Relaxed structures from a DFT study of an O vacancy near the interface of amorphous HfO2 on monolayer WSe2

They can include metastable forms and reference structures, such as a clean host or a free molecule. Learned potentials proposed many of the starting structures, and made any amorphous part.

A reaction's end (H8Hf50O103Se32W16), relaxed in r2SCAN+rVV10:
209
Lattice="13.1978 0 0 0 11.4296 0 0 0 20.1295" pbc="T T T"
Se 8.646 0.646 1.546
Se 6.965 3.493 1.531
Se 8.634 6.387 1.527
Se 1.999 0.635 1.619
Se 11.938 0.649 1.593
Se 5.304 0.667 1.598
Se 0.368 3.496 1.584
Se 3.634 3.469 1.601
Se 10.306 3.492 1.553
Se 2.002 6.37 1.597
Se 5.273 6.364 1.551
Se 11.942 6.357 1.572
Se 0.371 9.222 1.593
Se 10.3 9.235 1.569
Se 3.63 9.262 1.607
Se 6.994 9.252 1.56
W 5.324 2.576 3.245
W 8.636 2.554 3.202
W 3.643 5.395 3.232
W 6.975 5.415 3.172
W 10.278 5.407 3.205
W 5.312 8.295 3.199
W 8.636 8.284 3.212
W 11.923 8.258 3.246
W 10.277 11.134 3.243
W 6.996 11.152 3.23
W 1.996 2.538 3.276
W 11.919 2.551 3.256
W 0.356 5.402 3.252
W 2.015 8.274 3.268
W 0.363 11.115 3.285
W 3.663 11.135 3.282
Se 5.323 6.37 4.82
Se 8.614 6.361 4.846
Se 5.357 0.681 4.927
Se 8.63 0.673 4.905
Se 11.906 0.653 4.936
Se 0.347 3.513 4.934
Se 3.651 3.504 4.912
Se 7.011 3.533 4.852
Se 10.254 3.519 4.893
Se 2.001 6.355 4.905
Se 11.897 6.352 4.914
Se 0.359 9.202 4.941
Se 3.689 9.212 4.925
Se 6.975 9.227 4.875
Se 10.267 9.22 4.908
Se 2.011 0.639 4.958
H 5.787 6.734 7.029
H 2.792 5.724 7.195
O 5.443 3.464 7.252
H 8.504 7.032 7.307
H 0.369 0.383 7.53
O 3.516 6.115 7.704
O 0.136 10.887 7.715
O 0.963 2.11 7.763
O 11.03 2.504 7.848
O 6.111 6.367 7.865
O 8.418 7.72 7.983
Hf 5.874 1.752 8.117
O 2.832 9.4 8.195
O 4 0.945 8.262
O 13.135 5.091 8.467
O 1.052 7.702 8.55
Hf 12.732 3.219 8.611
Hf 4.995 4.75 8.701
O 11.95 8.664 8.917
O 6.05 11.175 8.948
O 10.702 6.404 9.024
Hf 2.391 1.903 9.094
O 3.179 3.802 9.126
Hf 2.99 7.54 9.134
Hf 0.665 9.682 9.115
Hf 10.023 8.27 9.299
O 5.011 8.538 9.35
Hf 4.087 10.483 9.29
Hf 10.032 2.026 9.415
Hf 6.845 7.498 9.462
O 8.827 3.736 9.584
Hf 12.75 6.72 9.565
O 5.782 2.947 9.697
O 9.886 11.246 9.717
O 8.127 9.209 9.835
O 2.098 11.406 9.801
Hf 7.827 11.243 9.895
O 6.501 5.515 10.138
O 0.863 2.949 10.233
O 4.064 6.026 10.226
O 11.805 1.335 10.316
O 11.351 3.658 10.337
Hf 9.937 5.197 10.591
O 1.639 6.264 10.605
O 2.266 9.049 10.629
O 8.805 7.032 10.715
O 13.073 10.577 10.944
Hf 7.339 3.284 10.968
Hf 2.39 4.391 10.991
O 8.433 1.449 11.079
O 3.193 2.104 11.117
O 13.128 8.034 11.208
O 10.494 8.986 11.213
O 11.578 6.081 11.399
O 4.277 10.77 11.356
Hf 11.182 11.096 11.372
O 6.399 7.843 11.572
O 7.063 10.497 11.683
Hf 12.672 2.66 11.827
Hf 1.724 11.007 11.838
Hf 5.255 6.053 11.883
O 8.882 4.318 12.097
Hf 1.724 7.751 12.145
Hf 8.451 8.74 12.061
O 6.308 1.878 12.248
Hf 4.397 1.297 12.431
O 0.903 4.257 12.386
O 3.781 4.67 12.393
O 3.826 7.804 12.448
O 6.369 4.427 12.459
Hf 5.276 9.364 12.595
O 0.781 1.254 12.666
Hf 11.699 7.661 12.667
O 11.267 1.241 12.755
O 9.372 10.663 12.88
Hf 7.647 0.507 13.133
O 1.374 9.51 13.172
O 2.965 0.166 13.371
O 11.809 3.711 13.36
O 9.738 8.038 13.496
O 0.441 7.124 13.627
O 5.61 11.297 13.622
O 7.145 8.93 13.699
O 11.9 9.544 13.661
O 8.553 2.241 13.791
Hf 7.844 4.217 13.899
O 3.701 2.478 13.995
O 5.232 6.291 14.047
Hf 0.062 5.059 14.144
O 7.98 6.216 14.077
O 11.452 6.194 14.157
Hf 10.535 2.408 14.253
Hf 4.258 4.366 14.441
Hf 1.887 1.528 14.479
O 2.652 5.612 14.581
O 4.791 8.995 14.619
O 0.716 3.139 14.849
Hf 10.217 10.042 14.795
O 6.228 3.866 15.046
O 9.604 4.255 15.125
Hf 9.752 6.484 15.148
Hf 6.638 7.522 15.075
Hf 0.333 9.4 15.058
O 7.717 11.323 15.11
O 10.219 0.662 15.303
Hf 3.487 7.298 15.26
O 1.22 11.239 15.452
Hf 5.63 10.723 15.558
O 2.056 8.602 15.79
O 10.166 8.343 15.931
O 11.929 10.312 16.028
O 11.513 2.599 16.1
O 13.161 5.191 16.166
O 7.951 6.832 16.426
O 5.189 7.089 16.395
O 2.3 2.074 16.489
O 4.219 3.992 16.534
O 6.075 1.129 16.622
O 6.674 9.329 16.586
O 12.884 8.019 16.835
O 4.015 11.063 16.808
Hf 8.314 0.774 16.928
O 8.134 2.857 16.859
Hf 0.248 3.22 16.906
Hf 6.198 3.388 17.049
Hf 11.406 0.578 17.141
O 10.208 5.831 17.087
O 2.946 6.583 17.078
O 9.617 10.595 17.148
Hf 10.096 3.723 17.256
Hf 1.951 0.142 17.418
O 0.091 1.188 17.605
Hf 1.682 8.007 17.843
Hf 10.815 8.902 17.788
Hf 12.374 6.12 17.913
O 9.968 1.682 17.991
O 6.454 5.129 18.027
Hf 3.219 3.112 18.097
O 11.902 4.094 18.171
Hf 4.74 6.469 18.223
Hf 8.172 6.424 18.313
O 1.392 9.95 18.331
Hf 5.091 0.496 18.414
O 1.424 3.767 18.38
O 7.317 0.046 18.524
Hf 7.089 9.421 18.542
O 5.241 2.574 18.644
O 8.873 8.362 18.586
O 11.733 10.547 18.706
O 3.126 1.121 18.794
O 9.007 4.567 18.919
O 0.804 6.613 18.888
O 11.272 7.407 18.938
O 6.463 7.486 18.896
O 3.612 8.081 18.921
H 12.672 10.428 18.945
O 3.632 4.969 19.145
H 2.711 5.286 19.247
H 4.115 8.912 19.15
O 5.268 10.084 19.154
H 8.482 3.979 19.48

A reaction's end (H10Hf50O103Se32W16), relaxed in HSE06+D3(BJ) under constraints:
211
Lattice="13.1978 0 0 0 11.4296 0 0 0 20.1295" pbc="T T T"
Se 8.644 0.677 1.521
Se 6.958 3.524 1.509
Se 10.307 3.52 1.535
Se 5.263 6.393 1.534
Se 8.638 6.412 1.509
Se 6.99 9.273 1.54
Se 10.302 9.254 1.539
Se 1.999 0.664 1.596
Se 5.298 0.697 1.575
Se 11.946 0.68 1.56
Se 0.368 3.526 1.567
Se 3.631 3.5 1.585
Se 2.001 6.395 1.585
Se 11.944 6.38 1.556
Se 0.375 9.246 1.575
Se 3.625 9.288 1.59
W 6.969 5.45 3.131
W 1.996 2.565 3.242
W 5.321 2.605 3.209
W 8.629 2.588 3.165
W 11.918 2.576 3.22
W 0.357 5.428 3.225
W 3.644 5.423 3.205
W 10.277 5.433 3.174
W 2.016 8.3 3.239
W 5.309 8.321 3.167
W 8.637 8.31 3.173
W 11.922 8.284 3.21
W 0.363 11.143 3.245
W 3.662 11.165 3.246
W 6.988 11.175 3.184
W 10.287 11.154 3.189
Se 8.64 0.684 4.823
Se 10.25 3.542 4.844
Se 6.996 3.574 4.801
Se 5.327 6.401 4.781
Se 8.61 6.389 4.797
Se 6.975 9.256 4.819
Se 2.01 0.666 4.906
Se 5.358 0.708 4.872
Se 11.903 0.674 4.879
Se 0.347 3.535 4.887
Se 3.651 3.529 4.865
Se 2.003 6.38 4.865
Se 11.895 6.38 4.867
Se 0.356 9.231 4.89
Se 3.689 9.244 4.878
Se 10.267 9.251 4.851
H 7.56 2.074 6.684
H 5.807 6.712 7.026
H 2.821 5.808 7.127
O 5.35 3.492 7.251
H 8.498 7.074 7.309
H 7.931 1.904 7.438
H 0.382 0.377 7.53
O 3.511 6.149 7.706
O 0.154 10.882 7.707
O 0.972 2.118 7.774
O 11.02 2.479 7.873
O 6.12 6.363 7.868
O 8.417 7.742 7.998
Hf 5.924 1.786 8.071
O 2.837 9.422 8.221
O 4.029 0.975 8.289
O 13.108 5.082 8.481
Hf 12.729 3.209 8.615
O 1.054 7.706 8.569
Hf 4.971 4.76 8.708
O 11.945 8.652 8.933
O 6.108 11.206 8.899
O 10.695 6.399 9.038
Hf 2.407 1.913 9.101
Hf 2.999 7.562 9.137
Hf 0.665 9.682 9.114
O 3.155 3.827 9.158
Hf 10.019 8.255 9.325
O 5.026 8.57 9.332
Hf 4.119 10.513 9.276
Hf 10.024 2.018 9.444
Hf 6.832 7.501 9.471
O 8.816 3.72 9.595
Hf 12.751 6.716 9.577
O 5.806 2.988 9.678
O 9.863 11.24 9.74
O 2.118 11.413 9.824
O 8.129 9.199 9.875
Hf 7.815 11.218 9.964
O 0.844 2.93 10.24
O 6.488 5.543 10.156
O 4.074 6.082 10.223
O 11.781 1.313 10.348
O 11.334 3.634 10.346
Hf 9.932 5.184 10.594
O 1.631 6.245 10.628
O 2.247 9.046 10.65
O 8.811 7.027 10.732
O 13.057 10.567 10.938
Hf 7.329 3.257 10.975
Hf 2.367 4.367 11.019
O 8.446 1.432 11.126
O 3.197 2.135 11.125
O 13.12 8.016 11.225
O 10.489 8.981 11.237
O 4.332 10.77 11.336
O 11.566 6.071 11.401
Hf 11.167 11.083 11.393
O 6.389 7.852 11.579
O 7.076 10.483 11.722
Hf 12.658 2.626 11.839
Hf 1.691 10.973 11.842
Hf 5.253 6.056 11.886
O 8.859 4.32 12.091
Hf 8.455 8.719 12.089
O 6.301 1.847 12.237
Hf 1.721 7.729 12.15
Hf 4.389 1.278 12.419
O 0.883 4.21 12.405
O 3.774 4.693 12.391
O 6.349 4.406 12.471
O 3.82 7.813 12.481
Hf 5.278 9.359 12.619
O 0.766 1.225 12.673
Hf 11.704 7.638 12.681
O 11.267 1.211 12.786
O 9.369 10.647 12.91
Hf 7.646 0.506 13.162
O 1.359 9.481 13.188
O 2.952 0.156 13.341
O 11.779 3.685 13.355
O 9.745 8.038 13.527
O 0.442 7.049 13.601
O 5.601 11.291 13.638
O 7.143 8.917 13.709
O 11.915 9.506 13.691
O 8.547 2.242 13.8
Hf 7.848 4.223 13.895
O 3.697 2.466 13.983
Hf 0.02 5.021 14.141
O 7.988 6.214 14.099
O 5.255 6.292 14.052
O 11.437 6.176 14.162
Hf 10.522 2.387 14.273
Hf 4.291 4.351 14.429
Hf 1.886 1.524 14.47
O 2.711 5.59 14.612
O 4.81 8.989 14.642
Hf 10.246 10.019 14.807
O 0.685 3.103 14.854
O 6.25 3.858 15.06
O 9.594 4.243 15.137
Hf 6.641 7.523 15.093
Hf 0.349 9.402 15.083
O 7.692 11.336 15.133
Hf 9.751 6.475 15.172
O 10.205 0.644 15.321
Hf 3.509 7.285 15.267
O 1.242 11.236 15.456
Hf 5.63 10.725 15.578
O 2.07 8.585 15.786
O 10.191 8.332 15.956
O 11.939 10.32 16.031
O 11.495 2.584 16.117
O 13.149 5.168 16.158
O 7.963 6.851 16.441
O 5.2 7.074 16.407
O 2.296 2.068 16.483
O 4.238 3.962 16.525
O 6.667 9.337 16.61
O 6.082 1.127 16.655
O 12.918 8.007 16.826
O 4.024 11.074 16.826
O 8.137 2.842 16.888
Hf 0.238 3.207 16.914
Hf 8.311 0.766 16.951
Hf 6.204 3.385 17.061
O 10.194 5.811 17.099
O 2.964 6.594 17.092
Hf 11.4 0.566 17.155
O 9.619 10.591 17.169
Hf 10.092 3.709 17.28
Hf 1.956 0.15 17.42
O 0.087 1.181 17.603
Hf 1.688 8.006 17.841
Hf 10.778 8.9 17.822
Hf 12.383 6.123 17.898
O 9.968 1.67 18.009
O 6.457 5.132 18.031
Hf 3.223 3.111 18.085
O 11.904 4.096 18.17
Hf 4.741 6.473 18.237
Hf 8.165 6.419 18.324
O 1.39 9.951 18.312
Hf 5.096 0.502 18.435
O 1.429 3.758 18.369
O 7.317 0.034 18.548
O 8.861 8.363 18.615
Hf 7.07 9.417 18.567
O 5.237 2.577 18.65
O 11.75 10.529 18.71
O 3.129 1.131 18.793
O 8.995 4.565 18.936
O 0.801 6.615 18.879
O 11.27 7.392 18.927
O 6.464 7.478 18.914
O 3.615 8.082 18.936
H 12.695 10.396 18.898
O 3.631 4.964 19.138
H 2.712 5.275 19.23
H 4.114 8.91 19.158
O 5.261 10.087 19.169
H 8.471 3.987 19.499

A reaction's end (H10Hf50O103Se32W16), relaxed in HSE06+D3(BJ):
211
Lattice="13.1978 0 0 0 11.4296 0 0 0 20.1295" pbc="T T T"
Se 8.582 0.644 1.52
Se 11.879 0.647 1.547
Se 6.907 3.485 1.512
Se 10.24 3.481 1.538
Se 11.88 6.34 1.547
Se 5.213 6.353 1.533
Se 8.576 6.374 1.512
Se 6.933 9.243 1.544
Se 10.24 9.216 1.536
Se 1.927 0.629 1.562
Se 5.244 0.664 1.559
Se 0.303 3.492 1.55
Se 3.576 3.467 1.57
Se 1.943 6.352 1.573
Se 0.312 9.203 1.557
Se 3.568 9.234 1.568
W 6.912 5.407 3.136
W 1.933 2.527 3.216
W 8.57 2.544 3.175
W 11.86 2.538 3.211
W 5.258 2.566 3.201
W 0.298 5.389 3.214
W 3.586 5.386 3.197
W 10.218 5.396 3.174
W 11.864 8.245 3.199
W 1.955 8.26 3.221
W 5.25 8.282 3.161
W 8.577 8.273 3.172
W 0.301 11.105 3.222
W 3.587 11.121 3.204
W 6.929 11.145 3.188
W 10.225 11.12 3.178
Se 8.589 0.645 4.833
Se 5.254 0.651 4.834
Se 3.582 3.487 4.847
Se 6.936 3.529 4.806
Se 10.197 3.503 4.844
Se 5.268 6.364 4.782
Se 8.553 6.352 4.799
Se 6.913 9.222 4.819
Se 10.212 9.216 4.842
Se 1.95 0.626 4.877
Se 11.847 0.634 4.865
Se 0.293 3.494 4.872
Se 1.945 6.345 4.855
Se 11.841 6.344 4.859
Se 0.3 9.197 4.872
Se 3.623 9.213 4.857
H 7.06 1.453 6.595
H 5.873 6.652 7.036
H 2.903 5.817 7.062
O 5.217 3.498 7.23
H 8.503 7.074 7.325
H 0.394 0.365 7.516
O 3.545 6.138 7.703
O 0.166 10.878 7.717
O 0.989 2.133 7.772
Hf 5.83 1.778 7.944
O 11.028 2.461 7.908
O 6.181 6.316 7.886
O 8.426 7.745 8.012
O 3.974 0.941 8.189
O 2.85 9.431 8.21
O 13.114 5.07 8.5
H 8.162 1.333 8.597
Hf 12.738 3.197 8.624
O 1.076 7.696 8.574
Hf 5.005 4.75 8.738
O 11.964 8.65 8.935
O 10.707 6.404 9.04
O 6.101 11.316 8.963
Hf 2.418 1.914 9.092
Hf 3.037 7.573 9.099
Hf 0.692 9.677 9.116
O 3.198 3.834 9.216
Hf 10.035 8.262 9.33
O 5.094 8.639 9.274
Hf 4.13 10.528 9.271
Hf 10.053 2.018 9.499
Hf 6.843 7.501 9.481
O 5.954 2.978 9.589
O 8.837 3.72 9.621
Hf 12.763 6.718 9.568
O 9.905 11.241 9.796
O 2.142 11.42 9.822
O 8.149 9.219 9.87
Hf 7.838 11.236 9.939
O 0.855 2.911 10.247
O 6.558 5.494 10.213
O 4.228 6.225 10.165
O 11.821 1.304 10.372
O 11.339 3.619 10.371
Hf 9.946 5.191 10.596
O 1.726 6.222 10.628
O 2.288 9.039 10.64
O 8.837 7.049 10.74
O 13.101 10.549 10.942
Hf 7.316 3.353 11.01
O 8.399 1.475 11.072
O 3.223 2.121 11.119
Hf 2.349 4.327 11.052
O 13.163 7.993 11.213
O 10.525 8.976 11.248
O 4.33 10.774 11.343
O 11.591 6.069 11.399
Hf 11.216 11.064 11.418
O 6.417 7.879 11.574
O 7.107 10.513 11.714
Hf 1.741 10.958 11.85
Hf 12.671 2.605 11.857
Hf 5.28 6.095 11.901
O 8.859 4.383 12.112
Hf 1.765 7.714 12.14
Hf 8.486 8.75 12.097
O 6.308 1.902 12.267
Hf 4.41 1.285 12.429
O 0.881 4.185 12.421
O 3.797 4.73 12.351
O 6.342 4.44 12.542
O 3.858 7.828 12.497
Hf 5.308 9.382 12.622
O 0.795 1.21 12.667
Hf 11.737 7.635 12.677
O 11.297 1.201 12.807
O 9.391 10.665 12.912
Hf 7.654 0.535 13.159
O 1.401 9.461 13.182
O 11.763 3.689 13.345
O 2.981 0.161 13.361
O 0.466 7.019 13.57
O 9.779 8.078 13.555
O 5.62 11.307 13.629
O 7.178 8.94 13.709
O 11.963 9.512 13.677
O 8.581 2.267 13.778
Hf 7.882 4.247 13.932
O 3.702 2.494 13.968
Hf 0.006 5.015 14.135
O 8.017 6.241 14.137
O 5.29 6.329 14.063
O 11.443 6.191 14.167
Hf 10.541 2.383 14.289
Hf 4.336 4.365 14.41
Hf 1.896 1.531 14.473
O 2.762 5.6 14.587
O 4.854 9.016 14.642
O 0.661 3.083 14.841
Hf 10.305 10.009 14.796
O 6.281 3.88 15.084
Hf 6.667 7.563 15.112
Hf 0.391 9.393 15.098
O 7.666 11.406 15.139
O 9.617 4.257 15.163
Hf 9.772 6.5 15.204
Hf 3.549 7.302 15.247
O 10.215 0.631 15.32
O 1.256 11.251 15.458
Hf 5.629 10.762 15.585
O 2.165 8.649 15.765
O 10.222 8.352 16.002
O 11.965 10.327 16.031
O 11.495 2.582 16.132
O 13.163 5.154 16.137
O 5.223 7.107 16.415
O 2.29 2.088 16.48
O 4.249 3.971 16.513
O 7.979 6.897 16.478
O 6.67 9.382 16.625
O 6.071 1.165 16.679
O 13.057 7.956 16.703
O 4.027 11.107 16.831
O 8.139 2.863 16.898
Hf 0.239 3.206 16.912
Hf 8.294 0.79 16.974
Hf 6.202 3.389 17.074
O 10.204 5.832 17.118
O 2.977 6.591 17.06
Hf 11.397 0.567 17.157
O 9.586 10.624 17.195
Hf 10.105 3.728 17.297
Hf 1.947 0.163 17.423
O 0.082 1.184 17.609
Hf 12.412 6.161 17.848
Hf 1.713 8.016 17.804
Hf 10.645 8.939 17.902
O 9.969 1.685 18.016
O 6.451 5.146 18.043
Hf 3.216 3.131 18.079
O 11.919 4.129 18.157
Hf 4.725 6.477 18.229
O 1.38 9.954 18.29
O 1.422 3.766 18.369
Hf 8.122 6.417 18.355
Hf 5.079 0.53 18.454
O 7.289 0.053 18.569
Hf 7.019 9.437 18.597
O 5.222 2.603 18.668
O 8.82 8.378 18.693
O 11.722 10.535 18.718
O 3.114 1.153 18.795
O 0.817 6.63 18.849
O 8.99 4.577 18.944
O 11.33 7.445 18.896
O 6.434 7.488 18.926
O 3.618 8.087 18.919
H 12.664 10.373 18.897
O 3.611 4.978 19.133
H 2.692 5.288 19.229
H 4.111 8.916 19.151
O 5.221 10.101 19.175
H 8.493 3.99 19.522

A reaction's end (H8Hf50O103Se32W16), relaxed in HSE06+D3(BJ):
209
Lattice="13.1978 0 0 0 11.4296 0 0 0 20.1295" pbc="T T T"
Se 6.975 3.512 1.54
Se 8.644 6.401 1.539
Se 2.011 0.653 1.619
Se 5.313 0.685 1.603
Se 8.656 0.665 1.552
Se 11.949 0.666 1.592
Se 0.382 3.514 1.586
Se 3.648 3.49 1.606
Se 10.317 3.511 1.558
Se 2.014 6.387 1.601
Se 5.285 6.379 1.563
Se 11.952 6.375 1.574
Se 0.385 9.239 1.597
Se 3.641 9.276 1.611
Se 7.003 9.266 1.568
Se 10.309 9.252 1.574
W 5.334 2.594 3.235
W 8.646 2.574 3.193
W 11.931 2.568 3.243
W 0.368 5.42 3.241
W 3.655 5.412 3.226
W 6.986 5.431 3.17
W 10.29 5.425 3.197
W 5.323 8.311 3.193
W 8.646 8.3 3.204
W 11.934 8.276 3.235
W 7.004 11.167 3.217
W 10.289 11.151 3.232
W 2.011 2.557 3.264
W 2.027 8.291 3.258
W 0.375 11.134 3.27
W 3.673 11.152 3.27
Se 7.02 3.548 4.834
Se 5.334 6.389 4.803
Se 8.627 6.377 4.827
Se 2.022 0.658 4.929
Se 5.364 0.695 4.894
Se 8.64 0.69 4.877
Se 11.919 0.67 4.907
Se 0.362 3.529 4.905
Se 3.665 3.52 4.889
Se 10.267 3.536 4.867
Se 2.012 6.371 4.883
Se 11.91 6.371 4.888
Se 0.37 9.221 4.913
Se 3.698 9.231 4.901
Se 6.985 9.246 4.851
Se 10.28 9.238 4.881
H 5.786 6.724 7.02
H 2.8 5.756 7.167
O 5.454 3.457 7.264
H 8.499 7.047 7.306
H 0.365 0.374 7.539
O 3.51 6.124 7.702
O 0.142 10.877 7.71
O 0.959 2.109 7.77
O 11.024 2.504 7.845
O 6.106 6.371 7.858
O 8.415 7.725 7.984
Hf 5.88 1.761 8.154
O 2.818 9.398 8.214
O 4.005 0.949 8.296
O 13.117 5.092 8.462
Hf 12.726 3.222 8.604
O 1.043 7.699 8.561
Hf 4.985 4.757 8.698
O 11.94 8.648 8.925
O 6.054 11.164 8.928
O 10.69 6.396 9.028
Hf 2.383 1.903 9.104
O 3.167 3.802 9.126
Hf 2.98 7.536 9.139
Hf 0.657 9.673 9.114
Hf 10.011 8.255 9.311
O 4.993 8.531 9.346
Hf 4.086 10.481 9.293
Hf 10.018 2.03 9.401
Hf 6.831 7.508 9.46
O 8.817 3.727 9.591
Hf 12.742 6.714 9.57
O 5.771 2.979 9.711
O 9.865 11.254 9.703
O 8.124 9.206 9.843
O 2.098 11.404 9.826
Hf 7.816 11.245 9.904
O 6.477 5.55 10.135
O 0.848 2.944 10.228
O 4.046 6.016 10.228
O 11.778 1.332 10.316
O 11.34 3.652 10.327
Hf 9.93 5.19 10.59
O 1.629 6.252 10.614
O 2.248 9.044 10.641
O 8.808 7.035 10.72
O 13.044 10.573 10.938
Hf 7.343 3.245 10.979
Hf 2.39 4.375 10.999
O 8.445 1.428 11.112
O 3.19 2.131 11.122
O 13.12 8.022 11.216
O 10.484 8.994 11.221
O 4.308 10.763 11.348
O 11.563 6.08 11.395
Hf 11.155 11.104 11.362
O 6.391 7.849 11.57
O 7.077 10.489 11.696
Hf 12.661 2.64 11.823
Hf 1.681 10.977 11.847
Hf 5.252 6.05 11.879
O 8.866 4.312 12.089
Hf 1.718 7.732 12.146
Hf 8.453 8.74 12.069
O 6.299 1.849 12.24
Hf 4.384 1.279 12.42
O 0.894 4.225 12.389
O 3.78 4.678 12.396
O 6.364 4.413 12.456
O 3.822 7.802 12.461
Hf 5.281 9.358 12.604
O 0.761 1.234 12.668
Hf 11.701 7.647 12.674
O 11.262 1.227 12.755
O 9.373 10.652 12.9
Hf 7.644 0.499 13.143
O 1.361 9.48 13.186
O 2.944 0.162 13.344
O 11.787 3.69 13.345
O 9.741 8.047 13.515
O 0.441 7.056 13.596
O 5.598 11.287 13.626
O 7.146 8.923 13.698
O 11.92 9.5 13.7
O 8.548 2.239 13.79
Hf 7.846 4.218 13.893
O 3.696 2.464 13.987
O 5.253 6.288 14.045
Hf 0.026 5.026 14.129
O 7.987 6.211 14.094
O 11.436 6.181 14.151
Hf 10.524 2.389 14.257
Hf 4.28 4.352 14.43
Hf 1.881 1.527 14.47
O 2.703 5.597 14.607
O 4.812 8.985 14.629
O 0.689 3.112 14.848
Hf 10.246 10.015 14.797
O 6.243 3.856 15.052
O 9.597 4.244 15.128
Hf 6.64 7.524 15.077
Hf 0.347 9.393 15.091
O 7.689 11.342 15.122
Hf 9.75 6.476 15.161
O 10.225 0.64 15.298
Hf 3.51 7.289 15.263
O 1.232 11.238 15.455
Hf 5.628 10.727 15.567
O 2.083 8.596 15.786
O 10.193 8.329 15.952
O 11.934 10.305 16.044
O 11.495 2.588 16.107
O 13.147 5.172 16.149
O 7.961 6.863 16.432
O 5.203 7.077 16.4
O 2.293 2.07 16.481
O 4.234 3.967 16.528
O 6.078 1.129 16.647
O 6.661 9.344 16.606
O 12.939 8 16.808
O 4.023 11.075 16.82
Hf 8.303 0.768 16.943
O 8.133 2.847 16.877
Hf 0.236 3.214 16.907
Hf 11.399 0.57 17.14
Hf 6.2 3.384 17.054
O 10.183 5.814 17.093
O 2.967 6.594 17.089
O 9.609 10.595 17.149
Hf 10.091 3.712 17.271
Hf 1.949 0.151 17.418
O 0.083 1.185 17.599
Hf 1.694 8.008 17.84
Hf 10.765 8.911 17.816
Hf 12.386 6.131 17.888
O 9.963 1.671 17.994
O 6.461 5.133 18.02
Hf 3.219 3.112 18.086
O 11.902 4.103 18.16
Hf 4.744 6.47 18.229
Hf 8.167 6.42 18.31
O 1.391 9.951 18.311
Hf 5.091 0.5 18.427
O 1.427 3.763 18.365
O 7.314 0.036 18.541
O 5.237 2.575 18.646
O 8.859 8.368 18.613
Hf 7.064 9.418 18.561
O 11.728 10.542 18.714
O 3.126 1.13 18.791
O 8.998 4.568 18.934
O 0.8 6.618 18.877
O 11.274 7.403 18.913
O 6.464 7.477 18.911
O 3.62 8.077 18.94
H 12.668 10.411 18.916
O 3.637 4.963 19.143
H 2.72 5.277 19.242
H 4.116 8.904 19.166
O 5.261 10.09 19.174
H 8.476 3.991 19.5
